Relaxed structures from a DFT study of the recoil ejection of Cl from the surface of initially bare TiN(100), then modified (added Cl: 11.2 per nm²)

They can include metastable forms, forms that only their symmetry keeps from distorting, and reference structures, such as a clean host or a free molecule. Many lattices were held, and may come from another functional. Learned potentials proposed many of the starting structures, and made any amorphous part.

A slab (8 Cl, 32 N and 32 Ti atoms), relaxed in r2SCAN with the first 32 atoms held:
72
Lattice="8.4487 0 0 0 8.4487 0 0 0 25" pbc="T T F"
N 0 0 2
Ti 2.112 0 2
N 4.224 0 2
Ti 6.337 0 2
Ti 0 2.112 2
N 2.112 2.112 2
Ti 4.224 2.112 2
N 6.337 2.112 2
N 0 4.224 2
Ti 2.112 4.224 2
N 4.224 4.224 2
Ti 6.337 4.224 2
Ti 0 6.337 2
N 2.112 6.337 2
Ti 4.224 6.337 2
N 6.337 6.337 2
Ti 0 0 4.112
N 2.112 0 4.112
Ti 4.224 0 4.112
N 6.337 0 4.112
N 0 2.112 4.112
Ti 2.112 2.112 4.112
N 4.224 2.112 4.112
Ti 6.337 2.112 4.112
Ti 0 4.224 4.112
N 2.112 4.224 4.112
Ti 4.224 4.224 4.112
N 6.337 4.224 4.112
N 0 6.337 4.112
Ti 2.112 6.337 4.112
N 4.224 6.337 4.112
Ti 6.337 6.337 4.112
N 4.217 4.225 6.248
N 8.448 4.225 6.183
N 0.008 0 6.265
N 4.222 0 6.309
Ti 6.34 0 6.327
N 2.109 2.11 6.305
Ti 4.231 2.127 6.316
N 6.337 2.114 6.286
Ti 8.442 2.151 6.315
Ti 6.355 4.225 6.309
N 2.109 6.339 6.305
Ti 4.231 6.322 6.316
N 6.337 6.335 6.286
Ti 8.442 6.298 6.315
Ti 2.089 4.225 6.366
Ti 2.114 0 6.496
N 8.445 2.018 8.257
N 2.227 4.225 8.307
N 6.212 4.225 8.257
N 8.445 6.432 8.258
N 6.34 0 8.354
N 4.253 2.129 8.354
N 4.253 6.32 8.355
Ti 4.292 0 8.48
Ti 8.403 0.001 8.457
Ti 2.035 2.185 8.461
Ti 2.035 6.266 8.461
N 2.111 0.001 8.622
Ti 6.442 2.25 8.604
Ti 6.442 6.199 8.604
Ti 4.213 4.225 8.663
Ti 2.071 0.001 10.791
Cl 8.206 0 10.833
Cl 1.816 2.355 10.822
Cl 6.701 2.544 10.767
Cl 6.701 5.905 10.767
Cl 1.817 6.096 10.823
Cl 4.435 0 10.868
Cl 4.176 4.224 10.858
Cl 2.109 0.002 13.072
